Relaxed structures from a DFT study of interstitial F at the 30° Shockley partial in Ge (Fd-3m)

They can include metastable forms and reference structures, such as a clean host or a free molecule. Learned potentials proposed many of the starting structures, and made any amorphous part.

The defect in the dipole's cell (FGe576, charge +1), relaxed in r2SCAN:
577
Lattice="21.4749 -19.7064 0.976 20.3655 19.7064 -0.8394 0 0 16.0607" pbc="T T T"
Ge 12.515 9.42 -0.336
Ge 28.774 10.248 -0.289
Ge 17.225 6.143 -0.164
Ge 26.494 6.964 -0.191
Ge 19.526 9.416 -0.151
Ge 26.473 9.413 -0.201
Ge 14.856 10.229 -0.215
Ge 14.885 12.699 -0.189
Ge 21.941 2.859 -0.053
Ge 17.278 3.685 -0.095
Ge 24.243 3.685 -0.08
Ge 24.188 6.139 -0.138
Ge 19.546 6.958 -0.135
Ge 21.845 10.234 -0.148
Ge 21.854 12.692 -0.118
Ge 17.224 13.511 -0.124
Ge 24.169 13.514 -0.146
Ge 24.206 15.97 -0.08
Ge 17.287 15.971 -0.045
Ge 19.626 16.806 -0.023
Ge 19.749 -0.416 0.084
Ge 15.197 0.404 0.072
Ge 22.05 0.404 0.059
Ge 12.933 -0.43 0.152
Ge 12.969 -2.9 0.285
Ge 26.879 -2.87 0.276
Ge 29.326 -6.957 0.43
Ge 10.747 -6.302 0.458
Ge 31.663 -6.105 0.534
Ge 10.74 -3.895 0.457
Ge 31.67 -3.611 0.485
Ge 8.411 -7.025 0.578
Ge 6.141 -2.893 0.698
Ge 34.04 -2.838 0.881
Ge 6.203 -0.408 0.87
Ge 3.947 0.429 0.968
Ge 41.316 -0.43 1.115
Ge 39.04 0.418 1.183
Ge 4.234 2.886 1.2
Ge 34.263 -0.387 1.347
Ge 6.603 3.685 1.28
Ge 6.649 6.152 1.368
Ge 34.568 3.778 1.497
Ge 34.588 6.217 1.54
Ge 8.998 6.936 1.58
Ge 11.348 10.262 1.643
Ge 32.262 3.016 1.73
Ge 13.713 6.134 1.747
Ge 29.943 7.042 1.689
Ge 29.937 9.473 1.702
Ge 9.597 -0.653 1.791
Ge 11.435 2.809 1.753
Ge 13.755 3.669 1.832
Ge 27.659 6.166 1.811
Ge 16.042 6.954 1.828
Ge 16.033 9.417 1.806
Ge 25.312 10.229 1.816
Ge 25.313 12.679 1.842
Ge 18.456 2.862 1.938
Ge 25.407 2.869 1.933
Ge 20.768 3.681 1.942
Ge 27.697 3.712 1.871
Ge 20.712 6.138 1.882
Ge 23.024 6.957 1.87
Ge 23.002 9.411 1.857
Ge 18.361 10.232 1.855
Ge 18.381 12.693 1.885
Ge 20.706 13.514 1.902
Ge 30.085 -0.398 2.041
Ge 25.52 0.413 2.04
Ge 20.759 15.972 1.975
Ge 23.081 16.805 1.955
Ge 16.286 -0.419 2.132
Ge 23.23 -0.42 2.071
Ge 11.747 0.382 2.133
Ge 18.585 0.408 2.088
Ge 18.777 -16.815 2.194
Ge 21.096 -15.983 2.171
Ge 21.143 -13.525 2.247
Ge 21.063 -3.691 2.211
Ge 16.421 -2.874 2.224
Ge 23.374 -2.873 2.217
Ge 16.53 -12.68 2.306
Ge 23.469 -12.708 2.263
Ge 16.527 -10.231 2.332
Ge 23.481 -10.247 2.296
Ge 18.838 -9.416 2.292
Ge 25.811 -9.435 2.345
Ge 18.812 -6.963 2.279
Ge 25.796 -6.971 2.325
Ge 14.173 -6.16 2.346
Ge 21.124 -6.147 2.269
Ge 14.128 -3.707 2.291
Ge 28.078 -3.686 2.325
Ge 32.235 0.652 2.348
Ge 28.125 -6.152 2.407
Ge 9.581 -3.009 2.431
Ge 30.398 -2.827 2.407
Ge 30.493 -10.284 2.512
Ge 11.895 -9.451 2.458
Ge 11.882 -7.014 2.48
Ge 32.846 -6.959 2.576
Ge 7.254 -6.215 2.605
Ge 7.276 -3.777 2.651
Ge 35.194 -6.171 2.781
Ge 7.573 0.373 2.799
Ge 35.245 -3.704 2.865
Ge 37.613 -2.899 2.944
Ge 2.849 -0.43 2.974
Ge 0.573 0.416 3.034
Ge 37.899 -0.44 3.166
Ge 35.643 0.404 3.26
Ge 7.8 2.821 3.271
Ge 35.706 2.889 3.444
Ge 10.176 6.077 3.625
Ge 33.43 7.02 3.565
Ge 10.172 3.58 3.686
Ge 31.093 3.898 3.693
Ge 31.091 6.305 3.692
Ge 12.512 6.933 3.727
Ge 12.517 9.416 3.68
Ge 28.779 10.259 3.734
Ge 26.495 6.977 3.823
Ge 26.474 9.427 3.816
Ge 14.855 10.232 3.8
Ge 14.88 12.702 3.824
Ge 14.95 2.854 3.885
Ge 28.866 2.896 3.867
Ge 17.273 3.678 3.925
Ge 24.242 3.69 3.934
Ge 17.219 6.138 3.855
Ge 24.192 6.145 3.878
Ge 19.542 6.955 3.883
Ge 19.526 9.414 3.866
Ge 21.847 10.234 3.87
Ge 21.861 12.692 3.899
Ge 17.219 13.512 3.895
Ge 24.18 13.514 3.87
Ge 24.227 15.972 3.934
Ge 28.897 0.425 4.006
Ge 21.942 2.863 3.961
Ge 17.277 15.972 3.974
Ge 19.613 16.805 3.996
Ge 19.779 -0.414 4.09
Ge 26.633 -0.416 4.084
Ge 15.076 0.402 4.122
Ge 22.07 0.409 4.068
Ge 22.23 -16.817 4.169
Ge 17.642 -15.976 4.222
Ge 24.567 -15.987 4.194
Ge 17.591 -3.694 4.233
Ge 24.554 -3.698 4.248
Ge 19.893 -2.869 4.206
Ge 12.767 -0.454 4.231
Ge 17.676 -13.519 4.291
Ge 24.623 -13.526 4.274
Ge 19.991 -12.699 4.263
Ge 26.962 -12.716 4.341
Ge 19.995 -10.241 4.295
Ge 15.368 -9.416 4.349
Ge 22.315 -9.426 4.3
Ge 15.345 -6.967 4.341
Ge 22.291 -6.968 4.286
Ge 24.613 -6.156 4.315
Ge 17.65 -6.147 4.288
Ge 12.971 -2.9 4.308
Ge 26.868 -2.865 4.289
Ge 13.069 -10.256 4.431
Ge 26.986 -10.247 4.366
Ge 29.333 -6.953 4.44
Ge 29.326 -9.436 4.489
Ge 10.698 -6.166 4.484
Ge 31.672 -6.101 4.539
Ge 10.682 -3.705 4.49
Ge 31.688 -3.607 4.475
Ge 8.402 -7.006 4.601
Ge 6.186 -2.928 4.708
Ge 6.401 -0.461 4.826
Ge 34.078 -2.863 4.868
Ge 4.1 0.405 4.944
Ge 32.312 0.645 4.93
Ge 34.452 -0.427 5.228
Ge 41.251 -0.43 5.157
Ge 38.976 0.417 5.22
Ge 4.257 2.875 5.207
Ge 6.617 3.677 5.277
Ge 6.658 6.147 5.373
Ge 34.591 3.787 5.468
Ge 34.597 6.223 5.543
Ge 32.296 3.004 5.587
Ge 9.003 6.935 5.59
Ge 29.938 7.046 5.723
Ge 29.937 9.476 5.731
Ge 11.347 10.264 5.656
Ge 11.404 2.791 5.784
Ge 13.702 6.122 5.768
Ge 27.654 6.168 5.824
Ge 16.034 6.948 5.845
Ge 16.028 9.414 5.821
Ge 25.311 10.226 5.837
Ge 30.26 -0.37 5.922
Ge 25.403 2.871 5.948
Ge 13.737 3.651 5.853
Ge 27.692 3.715 5.863
Ge 20.715 6.138 5.898
Ge 23.026 6.956 5.887
Ge 23.001 9.409 5.875
Ge 18.359 10.23 5.87
Ge 18.381 12.692 5.899
Ge 25.308 12.675 5.868
Ge 20.707 13.515 5.915
Ge 18.462 2.863 5.953
Ge 20.772 3.682 5.959
Ge 20.762 15.974 5.985
Ge 23.087 16.808 5.963
Ge 16.323 -0.42 6.103
Ge 23.204 -0.42 6.105
Ge 18.612 0.41 6.08
Ge 25.485 0.415 6.071
Ge 18.767 -16.816 6.209
Ge 21.089 -15.982 6.19
Ge 21.061 -3.692 6.228
Ge 16.426 -2.875 6.232
Ge 23.37 -2.873 6.232
Ge 21.139 -13.523 6.263
Ge 16.537 -12.676 6.311
Ge 23.465 -12.701 6.281
Ge 16.529 -10.228 6.345
Ge 23.482 -10.24 6.311
Ge 18.84 -9.415 6.308
Ge 18.81 -6.962 6.299
Ge 25.804 -6.962 6.338
Ge 21.123 -6.147 6.287
Ge 14.134 -3.71 6.312
Ge 28.098 -3.667 6.329
Ge 11.575 0.356 6.257
Ge 11.895 -9.455 6.44
Ge 25.813 -9.428 6.361
Ge 11.886 -7.02 6.441
Ge 14.178 -6.163 6.353
Ge 28.137 -6.138 6.415
Ge 30.431 -2.806 6.394
Ge 30.495 -10.285 6.525
Ge 32.841 -6.957 6.588
Ge 7.247 -6.222 6.638
Ge 9.549 -2.999 6.583
Ge 7.254 -3.786 6.707
Ge 35.189 -6.175 6.8
Ge 35.239 -3.709 6.882
Ge 2.893 -0.424 6.938
Ge 7.394 0.412 6.926
Ge 37.597 -2.896 6.964
Ge 0.603 0.416 7.013
Ge 37.802 -0.428 7.205
Ge 9.53 -0.647 7.258
Ge 35.526 0.447 7.277
Ge 7.765 2.845 7.305
Ge 35.679 2.915 7.449
Ge 31.127 3.764 7.636
Ge 10.167 6.083 7.644
Ge 33.433 7.026 7.57
Ge 10.155 3.589 7.708
Ge 31.127 6.211 7.676
Ge 12.506 6.937 7.744
Ge 12.515 9.421 7.695
Ge 26.494 6.964 7.843
Ge 26.472 9.413 7.834
Ge 14.854 10.233 7.816
Ge 28.774 10.248 7.757
Ge 14.881 12.703 7.84
Ge 29.004 0.448 7.903
Ge 14.964 2.853 7.897
Ge 28.859 2.902 7.862
Ge 17.278 3.686 7.938
Ge 17.224 6.144 7.869
Ge 24.189 6.139 7.898
Ge 19.545 6.958 7.898
Ge 19.526 9.416 7.883
Ge 21.845 10.234 7.886
Ge 21.853 12.693 7.916
Ge 17.22 13.516 7.908
Ge 24.168 13.514 7.888
Ge 26.716 -0.417 8.043
Ge 21.942 2.859 7.981
Ge 24.244 3.685 7.952
Ge 17.279 15.979 7.986
Ge 24.205 15.97 7.955
Ge 19.619 16.808 8.009
Ge 19.75 -0.416 8.123
Ge 15.197 0.405 8.105
Ge 22.051 0.405 8.103
Ge 22.234 -16.818 8.179
Ge 17.631 -15.976 8.236
Ge 24.574 -15.991 8.199
Ge 19.889 -2.87 8.224
Ge 12.933 -0.43 8.185
Ge 17.669 -13.517 8.304
Ge 24.626 -13.529 8.282
Ge 19.987 -12.7 8.279
Ge 19.996 -10.241 8.31
Ge 22.316 -9.424 8.316
Ge 22.297 -6.966 8.3
Ge 24.619 -6.151 8.327
Ge 17.641 -6.146 8.305
Ge 17.585 -3.691 8.25
Ge 24.561 -3.692 8.258
Ge 12.969 -2.9 8.317
Ge 26.883 -2.867 8.294
Ge 26.967 -12.725 8.351
Ge 26.987 -10.253 8.379
Ge 13.052 -10.235 8.444
Ge 15.363 -9.421 8.363
Ge 15.335 -6.972 8.358
Ge 29.325 -9.439 8.502
Ge 29.328 -6.955 8.454
Ge 10.747 -6.302 8.49
Ge 10.74 -3.895 8.49
Ge 31.671 -3.61 8.48
Ge 8.412 -7.026 8.619
Ge 31.666 -6.105 8.554
Ge 6.141 -2.894 8.733
Ge 34.051 -2.874 8.882
Ge 6.203 -0.409 8.907
Ge 3.947 0.428 9.006
Ge 34.353 -0.427 9.244
Ge 41.279 -0.426 9.152
Ge 38.987 0.418 9.212
Ge 4.233 2.886 9.233
Ge 6.603 3.686 9.312
Ge 6.648 6.153 9.399
Ge 34.59 3.79 9.494
Ge 34.594 6.227 9.555
Ge 8.997 6.937 9.611
Ge 32.201 0.646 9.714
Ge 32.271 3.071 9.654
Ge 29.967 6.995 9.716
Ge 29.949 9.44 9.736
Ge 11.345 10.265 9.673
Ge 9.599 -0.653 9.824
Ge 11.434 2.81 9.784
Ge 13.712 6.135 9.778
Ge 27.669 6.156 9.839
Ge 16.03 9.421 9.838
Ge 13.754 3.67 9.863
Ge 27.71 3.702 9.885
Ge 20.713 6.137 9.915
Ge 16.04 6.957 9.86
Ge 23.025 6.955 9.904
Ge 23.002 9.41 9.89
Ge 18.358 10.236 9.886
Ge 25.313 10.227 9.85
Ge 18.376 12.697 9.917
Ge 25.314 12.677 9.875
Ge 20.701 13.517 9.933
Ge 30.042 -0.434 9.965
Ge 18.458 2.862 9.97
Ge 25.419 2.863 9.96
Ge 20.77 3.681 9.975
Ge 20.753 15.976 10.007
Ge 23.075 16.806 9.986
Ge 23.264 -0.418 10.104
Ge 18.585 0.408 10.124
Ge 25.571 0.409 10.066
Ge 18.761 -16.815 10.22
Ge 21.087 -15.986 10.202
Ge 21.068 -3.689 10.241
Ge 23.382 -2.872 10.246
Ge 16.286 -0.42 10.165
Ge 11.748 0.383 10.165
Ge 21.138 -13.526 10.277
Ge 16.536 -12.677 10.328
Ge 23.466 -12.709 10.293
Ge 23.48 -10.247 10.326
Ge 18.84 -9.415 10.321
Ge 18.814 -6.961 10.309
Ge 21.127 -6.145 10.299
Ge 14.128 -3.71 10.322
Ge 28.079 -3.689 10.348
Ge 16.421 -2.875 10.256
Ge 16.529 -10.228 10.359
Ge 25.811 -9.435 10.374
Ge 25.796 -6.971 10.353
Ge 14.173 -6.164 10.376
Ge 28.127 -6.155 10.433
Ge 30.409 -2.845 10.414
Ge 30.492 -10.283 10.542
Ge 11.897 -9.459 10.486
Ge 11.882 -7.02 10.51
Ge 9.581 -3.01 10.463
Ge 32.84 -6.953 10.605
Ge 7.255 -6.216 10.642
Ge 7.277 -3.778 10.685
Ge 35.188 -6.171 10.814
Ge 7.577 0.375 10.831
Ge 35.235 -3.702 10.899
Ge 37.595 -2.892 10.976
Ge 2.832 -0.428 11.006
Ge 0.549 0.418 11.066
Ge 37.807 -0.423 11.198
Ge 35.527 0.441 11.301
Ge 7.801 2.822 11.301
Ge 35.673 2.916 11.477
Ge 33.441 7.006 11.595
F 32.266 0.542 11.67
Ge 10.172 3.582 11.716
Ge 31.115 3.794 11.72
Ge 10.176 6.079 11.655
Ge 31.122 6.23 11.721
Ge 12.515 9.421 11.711
Ge 12.511 6.936 11.757
Ge 26.479 9.418 11.846
Ge 14.852 10.238 11.832
Ge 28.788 10.239 11.763
Ge 14.949 2.853 11.915
Ge 28.862 2.889 11.898
Ge 17.218 6.138 11.885
Ge 24.199 6.139 11.908
Ge 19.54 6.955 11.913
Ge 26.505 6.967 11.854
Ge 19.525 9.415 11.895
Ge 21.845 10.234 11.899
Ge 14.874 12.71 11.861
Ge 21.86 12.693 11.927
Ge 17.213 13.519 11.926
Ge 24.178 13.514 11.899
Ge 28.994 0.434 12.027
Ge 21.95 2.861 11.992
Ge 17.271 3.678 11.955
Ge 24.253 3.684 11.964
Ge 17.266 15.982 12.007
Ge 24.226 15.973 11.963
Ge 19.603 16.809 12.028
Ge 19.792 -0.415 12.12
Ge 26.706 -0.42 12.117
Ge 22.09 0.407 12.098
Ge 22.221 -16.817 12.199
Ge 24.561 -15.987 12.224
Ge 19.895 -2.87 12.236
Ge 15.074 0.401 12.152
Ge 17.628 -15.977 12.253
Ge 17.668 -13.518 12.321
Ge 24.62 -13.526 12.304
Ge 19.986 -12.701 12.294
Ge 19.993 -10.241 12.326
Ge 22.314 -9.426 12.33
Ge 22.293 -6.967 12.316
Ge 24.617 -6.155 12.345
Ge 17.65 -6.149 12.318
Ge 17.593 -3.696 12.263
Ge 24.561 -3.695 12.277
Ge 12.971 -2.902 12.338
Ge 26.882 -2.872 12.321
Ge 12.767 -0.455 12.262
Ge 26.96 -12.717 12.371
Ge 26.985 -10.247 12.397
Ge 15.368 -9.423 12.379
Ge 15.344 -6.972 12.371
Ge 13.068 -10.266 12.461
Ge 29.325 -9.436 12.52
Ge 29.33 -6.952 12.472
Ge 10.7 -6.172 12.514
Ge 10.683 -3.709 12.521
Ge 31.672 -3.596 12.513
Ge 8.407 -7.02 12.63
Ge 31.669 -6.096 12.572
Ge 6.185 -2.925 12.737
Ge 34.065 -2.875 12.916
Ge 6.4 -0.459 12.852
Ge 4.099 0.407 12.968
Ge 41.21 -0.423 13.185
Ge 4.256 2.876 13.235
Ge 38.917 0.421 13.258
Ge 6.617 3.678 13.306
Ge 34.491 -0.454 13.361
Ge 6.657 6.148 13.403
Ge 34.6 3.799 13.532
Ge 32.336 0.639 13.622
Ge 34.6 6.234 13.588
Ge 9.003 6.936 13.621
Ge 32.293 3.068 13.73
Ge 11.345 10.267 13.688
Ge 11.404 2.792 13.813
Ge 13.701 6.123 13.797
Ge 29.962 7.001 13.755
Ge 16.028 9.414 13.85
Ge 29.948 9.444 13.757
Ge 13.737 3.651 13.883
Ge 27.703 3.704 13.909
Ge 20.715 6.137 13.925
Ge 27.664 6.158 13.857
Ge 16.033 6.949 13.874
Ge 23.027 6.954 13.913
Ge 23.002 9.408 13.901
Ge 18.358 10.231 13.898
Ge 25.312 10.224 13.864
Ge 18.38 12.693 13.926
Ge 25.308 12.673 13.894
Ge 20.706 13.516 13.942
Ge 18.463 2.862 13.98
Ge 25.412 2.864 13.981
Ge 20.773 3.681 13.986
Ge 20.761 15.975 14.012
Ge 23.086 16.809 13.99
Ge 16.323 -0.421 14.13
Ge 23.235 -0.42 14.132
Ge 30.169 -0.409 14.089
Ge 18.613 0.408 14.104
Ge 25.531 0.409 14.105
Ge 18.749 -16.814 14.244
Ge 21.078 -15.984 14.221
Ge 21.133 -13.525 14.295
Ge 16.541 -12.674 14.349
Ge 23.46 -12.704 14.311
Ge 23.479 -10.243 14.342
Ge 18.841 -9.414 14.339
Ge 18.812 -6.961 14.329
Ge 21.125 -6.146 14.317
Ge 14.134 -3.713 14.342
Ge 21.065 -3.69 14.257
Ge 16.425 -2.877 14.262
Ge 23.376 -2.874 14.263
Ge 11.574 0.356 14.286
Ge 16.53 -10.226 14.378
Ge 25.81 -9.432 14.392
Ge 25.799 -6.968 14.37
Ge 14.178 -6.167 14.383
Ge 28.087 -3.683 14.37
Ge 11.898 -9.464 14.472
Ge 11.886 -7.026 14.471
Ge 28.131 -6.15 14.451
Ge 30.422 -2.843 14.459
Ge 30.494 -10.284 14.556
Ge 32.838 -6.952 14.625
Ge 9.549 -2.999 14.611
Ge 7.247 -6.222 14.661
Ge 7.254 -3.786 14.732
Ge 35.185 -6.169 14.841
Ge 35.227 -3.699 14.941
Ge 37.59 -2.892 15.006
Ge 2.892 -0.423 14.956
Ge 0.602 0.418 15.027
Ge 7.394 0.413 14.952
Ge 9.53 -0.647 15.285
Ge 37.793 -0.428 15.284
Ge 7.766 2.846 15.334
Ge 35.513 0.446 15.429
Ge 35.677 2.92 15.515
Ge 33.432 7.027 15.618
Ge 10.155 3.589 15.738
Ge 10.168 6.083 15.674
Ge 31.126 3.768 15.779
Ge 31.126 6.214 15.752
Ge 12.506 6.936 15.773
Ge 14.964 2.852 15.926
Ge 28.856 2.901 15.921
Ge 26.71 -0.418 16.121
Ge 28.992 0.45 16.057
Ge 22.234 -16.817 16.206
Ge 24.573 -15.99 16.227
Ge 17.629 -15.975 16.28
Ge 17.669 -13.517 16.344
Ge 24.626 -13.529 16.311
Ge 19.987 -12.7 16.313
Ge 19.995 -10.242 16.342
Ge 22.315 -9.425 16.347
Ge 22.295 -6.967 16.331
Ge 17.641 -6.146 16.335
Ge 17.586 -3.691 16.28
Ge 24.559 -3.694 16.292
Ge 19.889 -2.87 16.252
Ge 26.967 -12.726 16.381
Ge 26.986 -10.254 16.41
Ge 15.363 -9.421 16.397
Ge 15.335 -6.972 16.39
Ge 24.617 -6.153 16.361
Ge 13.052 -10.235 16.48
Ge 29.324 -9.44 16.535
